Relaxed structures: amorphous Zn58Ge22W20 oxide

A learned potential made each cell by melting and quenching, and DFT then relaxed it at 0 K.

A cell of the glass, with its volume free (Ge8O62W8Zn22), relaxed in r2SCAN+rVV10:
100
Lattice="11.2047 0 0 0 11.2047 0 0 0 11.2047" pbc="T T T"
Zn 3.053 4.274 0.057
O 0.077 2.631 0.182
Ge 1.422 1.508 0.27
O 10.256 9.053 0.319
Zn 4.509 10.92 0.296
O 5.066 1.524 0.517
O 7.621 8.392 0.488
O 4.713 7.29 0.813
Ge 6.733 1.736 0.983
O 8.759 4.194 1.175
Zn 8.647 10.156 1.176
Zn 2.816 8.289 1.275
O 1.263 6.877 1.447
O 6.089 5.167 1.453
O 9.66 6.839 1.541
O 7.31 0.27 1.739
Zn 10.259 3.153 1.667
O 3.373 10.17 1.656
O 3.428 4.922 1.759
O 1.624 1.178 1.963
Ge 7.463 4.483 2.279
W 4.652 6.034 2.421
O 6.792 2.787 2.501
W 11.1 6.486 2.496
O 6.279 7.246 2.934
O 3.484 7.413 2.942
O 9.599 10.472 2.923
Ge 2.925 0.117 2.958
O 11.073 4.705 2.978
Zn 11.161 0.557 3.07
O 9.836 1.989 3.155
O 3.895 1.505 3.32
Zn 8.311 0.698 3.52
O 1.405 10.697 3.733
O 7.815 5.236 3.81
Zn 5.563 2.005 3.946
O 11.162 7.611 3.868
O 4.855 5.404 4.113
Zn 10.058 9.168 4.254
Zn 10.491 3.388 4.391
Zn 3.921 8.37 4.508
O 3.812 10.289 4.525
W 6.999 7.171 4.61
O 8.53 8.011 4.63
O 6.856 0.722 4.809
O 0.788 2.215 4.993
O 5.84 8.484 5.221
Zn 5.71 10.43 5.159
Zn 2.099 10.358 5.453
O 6.112 3.052 5.683
Zn 7.643 4.355 5.658
O 2.49 4.204 5.805
Zn 3.889 5.505 5.779
O 3.003 7.234 5.757
O 9.965 10.39 5.841
O 9.391 3.706 5.864
O 6.886 6.085 6.053
W 1.892 2.64 6.34
O 0.911 9.054 6.394
O 3.421 1.686 6.535
O 1.356 0.371 6.866
O 5.534 0.033 6.988
W 6.245 1.722 6.974
Ge 2.189 8.038 7.069
W 11.005 10.685 7.251
Zn 9.903 3.017 7.469
O 4.546 5.369 7.568
Zn 3.623 0.078 7.701
O 7.86 1.673 7.677
O 3.303 9.266 7.683
O 0.9 3.027 7.815
O 10.244 0.889 8.014
O 1.613 6.83 8.161
O 5.314 2.397 8.323
O 7.119 4.49 8.576
O 11.077 9.647 8.803
W 5.603 5.288 8.969
O 8.725 8.384 9.215
O 9.739 3.377 9.304
O 3.651 0.137 9.609
Zn 8.842 1.556 9.558
O 5.874 6.996 9.581
Zn 3.524 9.349 9.601
Zn 0.406 3.725 9.725
Zn 4.354 1.971 9.934
Ge 1.359 6.811 9.905
O 10.828 6.839 10.129
O 4.753 4.338 10.221
O 1.657 5.123 10.253
Zn 8.306 4.149 10.375
Ge 10.737 10.342 10.425
O 8.206 6.046 10.509
O 2.319 8.138 10.547
O 5.299 9.483 10.497
O 2.583 2.501 10.616
W 9.166 7.527 10.637
O 9.315 0.101 10.683
O 7.476 2.372 10.748
O 1.048 11.162 10.71
Ge 5.996 8.015 11.078

A cell of the glass, with its volume free (Ge9O61W7Zn22), relaxed in r2SCAN+rVV10:
99
Lattice="10.8958 0 0 0 10.8958 0 0 0 10.8958" pbc="T T T"
W 0.796 7.795 0.014
O 8.658 10.742 0
W 4.894 3.07 0.325
O 6.79 6.783 0.296
O 9.411 7.82 0.386
O 6.795 3.431 0.479
Ge 4.552 10.563 0.514
O 0.232 9.51 0.561
Zn 1.539 0.093 1.041
O 5.096 1.301 1.012
Zn 5.642 8.085 1.142
W 9.112 9.549 1.22
O 0.779 6.539 1.251
O 1.413 1.937 1.637
O 8.954 2.303 1.55
O 8.8 5.134 1.68
Ge 7.884 3.664 1.846
O 4.354 3.919 1.759
Zn 10.756 4.859 1.78
O 7.583 8.926 1.903
O 4.498 9.485 1.887
Zn 7.663 6.592 2.216
O 1.933 10.142 2.738
O 9.816 10.324 2.677
O 5.822 6.761 2.845
Zn 9.65 1.385 3.006
O 6.875 3.836 3.228
Ge 1.371 2.514 3.312
O 0.345 3.9 3.339
Zn 5.029 5.003 3.295
O 2.884 5.83 3.558
Zn 3.826 10.087 3.621
O 9.024 6.963 3.734
O 2.951 2.444 4.044
O 0.387 1.176 4.097
Zn 5.817 8.153 4.189
Ge 1.008 10.083 4.217
O 1.233 8.128 4.305
O 5.709 10.051 4.357
Zn 7.041 0.265 4.483
O 8.375 1.463 4.55
O 3.851 8.274 4.573
W 2.579 7.005 4.807
O 5.048 3.741 4.906
Zn 7.118 3.256 5.02
O 2.518 10.604 5.127
W 8.623 6.471 5.379
O 10.631 9.953 5.439
O 8.609 4.676 5.514
O 6.879 6.96 5.476
Zn 9.905 0.837 5.641
W 3.692 2.915 5.799
O 4.214 6.194 5.878
O 1.829 3.431 6.03
O 1.59 6.216 6.227
O 4.139 1.246 6.302
O 9.669 7.351 6.518
O 7.198 2.686 6.835
Ge 2.922 10.525 6.835
Zn 0.18 8.648 6.935
Ge 1.249 4.703 7.094
W 5.372 6.761 7.149
O 5.739 8.493 7.061
O 2.115 8.919 7.2
O 10.162 1.71 7.286
Zn 9.036 3.407 7.268
O 4.002 3.74 7.362
O 10.451 4.637 7.491
O 1.984 0.88 7.813
O 6.564 5.591 7.769
O 7.381 0.149 8.074
O 4.108 10.261 8.147
Ge 6.943 1.823 8.348
Ge 0.299 0.798 8.376
O 10.606 10.031 8.37
O 4.198 6.855 8.552
Zn 6.054 9.676 8.576
O 1.793 4.811 8.761
Zn 3.199 8.569 8.835
Zn 3.661 4.893 8.922
Zn 8.804 10.059 8.939
O 7.81 8.434 8.983
Zn 3.616 1.168 9.084
O 8.203 2.839 9.167
O 5.478 1.875 9.293
O 0.216 7.203 9.333
Zn 10.607 5.237 9.38
Zn 7.049 4.597 9.539
O 8.675 5.652 9.551
O 0.255 1.435 9.995
O 5.145 4.519 10.013
Ge 8.114 7.181 10.125
O 3.264 2.76 10.34
O 5.552 9.516 10.431
Zn 9.54 2.468 10.563
O 2.517 8.093 10.572
O 3.002 10.891 10.644
Zn 1.436 2.927 10.822
O 10.793 4.029 10.87

A cell of the glass, with its volume free (Ge8O62W8Zn22), relaxed in r2SCAN+rVV10:
100
Lattice="10.9692 0 0 0 10.9692 0 0 0 10.9692" pbc="T T T"
O 4.746 2.971 0.026
Zn 6.213 6.833 0.157
Zn 8.336 9.249 0.168
Zn 4.061 1.165 0.305
O 9.906 2.706 0.315
O 2.877 5.58 0.269
O 5.295 10.535 0.371
O 0.271 0.23 0.525
Zn 9.328 0.859 0.729
O 4.29 7.717 0.744
O 7.322 3.135 0.782
O 5.753 5.235 1.107
O 10.736 6.1 1.094
O 2.851 10.951 1.244
O 7.681 7.625 1.257
W 9.105 6.513 1.704
O 8.269 10.502 1.728
W 5.386 3.559 1.755
Zn 3.835 9.341 1.757
Zn 3.824 6.059 1.884
Zn 6.406 10.955 2.016
W 1.201 10.912 2.142
O 5.396 1.659 2.242
O 3.769 4.006 2.396
O 8.549 5.191 2.705
O 2.028 9.201 2.71
O 9.775 7.79 2.815
O 5.46 9.39 2.826
O 1.451 1.458 3.013
O 10.757 10.24 3.046
Zn 8.841 9.485 3.401
O 6.146 3.856 3.491
O 4.701 6.661 3.501
Zn 0.565 8.295 3.662
O 8.583 2.342 3.78
Ge 5.732 8.054 3.913
O 0.545 3.805 4.088
Zn 4.959 1.994 4.259
Zn 7.929 4.231 4.28
O 7.421 8.029 4.281
O 3.654 0.33 4.391
O 1.17 6.536 4.379
Zn 2.002 2.521 4.479
Zn 4.753 4.952 4.49
O 8.612 10.72 4.839
O 6.413 1.149 5.062
O 3.725 3.38 5.056
W 0.227 5.207 5.089
O 9.426 5.532 5.121
W 8.212 1.414 5.243
O 10.159 8.545 5.266
O 4.735 8.682 5.327
O 1.793 9.2 5.543
W 3.466 9.962 5.517
Zn 8.603 7.325 5.625
O 6.062 5.888 5.705
O 7.666 3.414 6.042
O 9.988 1.752 6.062
O 1.853 1.789 6.32
Ge 0.276 8.913 6.562
O 0.83 4.774 6.736
O 3.71 6.26 6.914
Ge 0.34 1.187 7.006
Zn 3.307 3.261 6.961
O 3.709 10.604 7.098
O 7.663 1.383 7.373
W 5.451 6.243 7.358
O 0.436 7.398 7.384
O 8.526 6.822 7.503
O 0.283 10.421 7.458
O 5.152 2.573 7.567
Ge 6.852 3.12 7.555
O 8.193 9.646 7.636
O 6.153 7.87 7.667
Zn 1.992 6.179 7.78
O 6.28 4.795 8.099
Zn 4.329 1.045 8.307
Ge 7.667 0.089 8.52
O 2.623 4.181 8.505
Ge 7.875 8.134 8.497
O 0.221 1.849 8.64
Zn 0.717 3.694 8.565
Zn 10.123 6.59 8.726
O 5.881 10.815 8.717
O 7.98 3.211 9.039
O 3.819 8.838 9.378
O 10.55 4.873 9.543
O 4.773 6.211 9.451
O 1.818 7.087 9.523
O 3.024 1.114 9.629
O 9.181 8.049 9.748
Zn 1.234 0.805 9.929
Ge 5.286 9.601 9.878
Zn 3.878 4.326 9.958
O 6.698 8.496 9.993
O 8.392 0.116 10.084
Ge 3.444 7.212 10.189
W 8.581 3.736 10.656
Zn 1.004 5.661 10.719
O 8.369 5.517 10.951

A cell of the glass, with its volume free (Ge8O62W8Zn22), relaxed in r2SCAN+rVV10:
100
Lattice="11.0263 0 0 0 11.0263 0 0 0 11.0263" pbc="T T T"
O 7.945 3.314 0.172
O 9.018 5.936 0.172
O 2.898 4.425 0.394
O 10.869 3.352 0.455
Ge 10.429 6.884 0.488
Zn 2.579 6.43 0.599
O 0.449 10.781 0.838
Ge 7.522 5.091 0.944
O 2.418 1.591 1.135
O 4.465 6.656 1.108
O 5.783 1.524 1.153
Zn 9.615 10.287 1.312
O 8.867 1.246 1.41
O 0.811 6.327 1.437
W 9.563 2.942 1.563
O 10.06 8.228 1.597
O 6.952 6.774 1.685
O 7.478 9.764 1.685
O 5.997 4.488 1.895
Zn 5.946 10.811 2.147
Zn 2.963 3.938 2.271
O 8.653 4.394 2.283
Zn 8.209 8.104 2.327
Ge 3.123 1.031 2.707
O 4.036 10.574 2.664
W 5.252 6.35 2.829
Zn 5.849 2.731 2.855
O 10.357 2.54 3.105
Zn 0.168 7.374 3.127
O 3.934 2.474 3.157
O 1.253 9.189 3.295
O 3.939 5.3 3.378
O 9.919 10.664 3.357
Zn 8.531 0.992 3.47
O 4.658 7.937 3.468
O 6.643 0.911 3.593
Zn 3.165 9.071 3.624
O 1.664 0.81 3.664
O 1.64 3.989 3.69
O 9.182 7.263 3.833
O 6.535 6.187 4.224
W 0.373 10.453 4.374
Zn 0.614 2.552 4.581
O 1.335 6.745 4.614
O 6.148 3.344 4.835
Ge 1.826 5.11 5.01
Ge 8.101 6.52 4.972
O 8.561 2.161 5.08
Zn 6.396 0.37 5.365
O 0.121 0.859 5.547
O 8.621 4.903 5.535
O 10.677 9.227 5.532
O 2.358 9.867 5.467
O 4.576 0.683 5.775
W 7.571 3.396 5.843
O 0.717 4.133 6.041
O 3.278 5.161 6.049
Zn 0.708 7.726 6.23
Zn 8.765 9.315 6.345
O 7.93 7.529 6.371
O 7.634 10.775 6.557
W 3.242 10.938 6.652
O 10.569 6.293 6.855
O 4.828 7.481 6.979
O 6.189 4.99 7.085
O 2.161 1.187 7.227
W 4.563 5.805 7.225
O 10.046 2.916 7.391
O 7.304 2.676 7.496
Zn 0.259 1.408 7.551
W 10.592 4.614 7.628
O 1.896 7.805 7.664
Zn 8.943 6.964 8.019
O 9.636 8.729 8.003
O 3.882 10.016 7.992
Zn 7.983 0.91 8.058
O 9.865 0.467 8.419
O 8.912 5.075 8.427
Zn 7.083 4.319 8.869
O 0.784 4.616 8.909
O 4.078 5.566 8.915
Ge 10.089 9.943 9.156
Ge 1.397 8.111 9.257
O 0.862 9.885 9.39
O 1.275 1.734 9.669
O 5.638 3.107 9.725
Zn 4.156 9.124 9.695
O 7.22 0.755 9.841
O 10.982 7.283 9.879
O 5.955 8.837 10.032
O 2.733 7.883 10.341
Zn 1.459 3.614 10.425
O 6.539 5.485 10.43
O 9.135 9.671 10.549
Zn 4.686 4.555 10.62
O 3.212 10.566 10.623
Zn 7.228 10.035 10.712
Ge 6.615 2.103 10.775
W 1.727 0.454 10.863
Zn 5.978 7.258 10.936

A cell of the glass, with its volume free (Ge9O61W7Zn22), relaxed in r2SCAN+rVV10:
99
Lattice="10.9248 0 0 0 10.9248 0 0 0 10.9248" pbc="T T T"
O 5.918 3.78 0.03
O 7.093 0.837 0.143
O 10.465 9.837 0.112
O 2.171 9.583 0.172
W 7.17 5.119 0.317
O 10.164 7.332 0.51
O 0.604 4.075 0.643
Zn 2.311 0.613 0.674
O 3.145 2.779 0.73
O 1.855 7.009 0.849
O 4.576 8.43 0.785
Zn 8.983 8.741 1.033
Zn 10.336 0.665 1.205
O 8.605 4.683 1.244
Zn 10.395 5.526 1.216
O 7.154 9.061 1.321
O 6.213 6.24 1.377
Zn 4.872 2.795 1.465
Ge 1.716 3.166 1.659
O 1.01 1.538 1.838
Ge 5.918 7.944 1.887
Zn 7.033 0.107 1.973
O 3.504 0.328 2.45
O 8.98 0.498 2.5
O 6.081 1.697 2.518
Zn 1.923 7.168 2.749
O 0.095 6.279 2.946
O 9.77 8.931 3.046
O 2.03 3.944 3.182
O 5.159 4.008 3.151
O 2.34 8.951 3.26
O 8.231 6.685 3.471
O 5.38 7.793 3.5
Ge 9.794 7.269 3.803
O 7.149 10.15 3.843
Ge 6.208 2.797 3.892
Ge 8.907 10.312 3.851
W 2.871 10.515 3.906
O 7.828 3.44 4.092
Zn 3.656 4.675 4.076
Zn 0.821 4.904 4.354
O 2.444 6.265 4.431
O 1.038 10.915 4.417
O 10.338 2.251 4.631
Zn 6.825 7.257 4.649
O 2.844 1.477 4.929
O 4.245 10.097 5.034
Zn 6.019 0.025 5.121
Ge 9.141 3.462 5.21
O 10.041 4.956 5.223
O 5.721 1.941 5.342
O 10.713 7.643 5.273
W 1.022 1.719 5.444
O 9.468 10.597 5.477
O 8.156 8.375 5.813
O 1.452 3.434 5.868
O 4.211 4.355 5.928
Zn 0.216 9.513 5.86
Ge 2.416 7.1 6.025
O 2.036 8.816 6.136
O 6.623 6.157 6.22
Zn 4.08 2.346 6.39
O 4.083 7.14 6.577
Zn 10.459 6.407 6.708
Ge 5.042 5.648 6.77
O 8.722 3.089 6.879
O 6.884 10.606 6.851
O 0.845 1.002 7.021
O 1.439 6.031 7.014
Zn 3.526 9.684 6.996
W 8.374 9.521 7.14
O 3.968 0.572 7.476
Zn 1.859 4.251 7.68
O 10.195 9.554 7.675
O 9.123 5.828 7.872
Zn 7.292 6.555 8.09
Zn 5.729 0.366 8.248
Ge 9.314 4.135 8.187
O 3.321 3.12 8.265
O 5.463 5.334 8.432
O 7.756 8.457 8.401
O 0.081 3.808 8.527
O 8.657 0.409 8.71
Zn 2.733 1.328 8.812
O 6.369 2.091 8.804
O 3.481 8.853 8.799
Zn 5.041 3.573 9.12
O 0.941 7.842 9.218
Zn 10.717 10.715 9.153
O 8.256 3.663 9.534
O 5.826 9.824 9.59
O 1.126 1.057 9.81
W 7.949 1.664 9.79
O 7.611 6.279 10.023
Zn 0.246 2.777 10.145
W 4.216 9.543 10.259
O 3.894 0.423 10.389
O 9.531 1.882 10.776
W 0.857 8.241 10.881

A cell of the glass, with its volume free (Ge8O62W8Zn22), relaxed in r2SCAN+rVV10:
100
Lattice="10.8976 0 0 0 10.8976 0 0 0 10.8976" pbc="T T T"
Zn 7.842 1.957 0.306
O 10.771 6.387 0.351
O 8.787 8.319 0.507
O 7.668 5.778 0.629
O 4.126 7.274 0.648
O 2.423 5.553 0.701
O 1.007 0.004 0.867
O 6.038 2.133 0.883
Zn 2.39 1.355 0.982
W 0.734 4.609 1.014
Zn 7.663 9.829 1.018
W 9.125 6.677 1.128
O 5.766 9.167 1.361
O 9.296 1.389 1.575
O 1.24 2.986 1.632
O 9.933 4.535 1.715
O 1.663 8.323 1.664
Ge 2.591 6.876 1.964
O 3.332 0.267 2.379
Zn 10.245 2.756 2.601
Zn 1.412 10.064 2.64
O 1.313 5.657 2.768
O 9.173 6.948 2.867
O 7.981 10.16 2.86
Zn 5.184 8.313 3.109
O 3.637 7.128 3.344
Ge 9.022 0.583 3.374
O 10.786 0.24 3.49
O 5.567 1.35 3.699
O 6.742 7.506 3.841
O 8.518 2.222 3.894
Zn 8.391 8.564 3.878
W 4.066 0.449 4.036
Zn 6.653 2.845 4.124
O 0.196 3.427 4.199
O 7.461 4.59 4.346
O 4.384 9.56 4.407
Ge 0.984 5.169 4.472
O 2.918 1.635 4.637
O 1.7 9.783 4.584
O 10.11 8.615 4.75
Ge 7.109 6.184 4.926
Zn 2.753 8.151 4.909
O 10.187 5.5 5.02
Zn 9.233 3.794 5.054
O 1.254 6.874 5.229
Ge 0.021 10.294 5.188
O 9.087 10.886 5.195
Zn 1.468 2.563 5.416
O 2.284 4.362 5.352
Ge 10.363 7.136 5.691
O 8.352 6.94 5.946
O 5.704 6.008 6.028
O 6.684 2.436 6.124
O 0.662 1.01 6.186
O 4.592 0.608 6.276
Zn 8.322 1.198 6.388
O 3.573 7.196 6.707
Zn 3.245 5.058 6.8
O 9.088 2.949 6.881
O 6.097 8.721 6.89
O 0.144 9.753 6.919
O 4.314 3.309 7.056
W 5.348 1.881 7.218
O 10.497 7.049 7.449
W 5.406 7.257 7.413
O 2.738 10.023 7.629
O 7.176 0.486 7.745
O 0.356 4.183 7.739
W 1.344 0.202 7.81
Zn 8.492 6.894 7.956
Zn 2.595 8.131 8.107
O 2.131 1.737 8.276
W 9.743 3.472 8.505
O 6.621 6.484 8.547
O 8.606 8.85 8.492
Zn 10.523 8.731 8.552
O 2.708 5.229 8.664
Zn 0.785 5.95 8.692
O 9.055 5.226 8.833
Ge 7.608 10.203 8.931
O 5.3 1.712 9.076
O 4.383 7.675 9.083
O 10.36 1.911 9.215
Zn 2.206 3.4 9.16
O 0.493 10.452 9.308
O 1.242 7.839 9.38
O 6.114 9.525 9.648
O 8.208 3.152 9.754
Zn 7.222 4.869 9.858
O 5.305 4.417 10.096
O 0.569 4.109 10.185
Zn 3.867 5.719 10.17
O 8.283 0.045 10.418
Ge 5.01 2.724 10.535
O 3.264 2.625 10.745
W 4.8 8.801 10.72
O 3.453 9.901 10.657
Zn 10.332 0.682 10.81
Zn 1.451 9.19 10.811
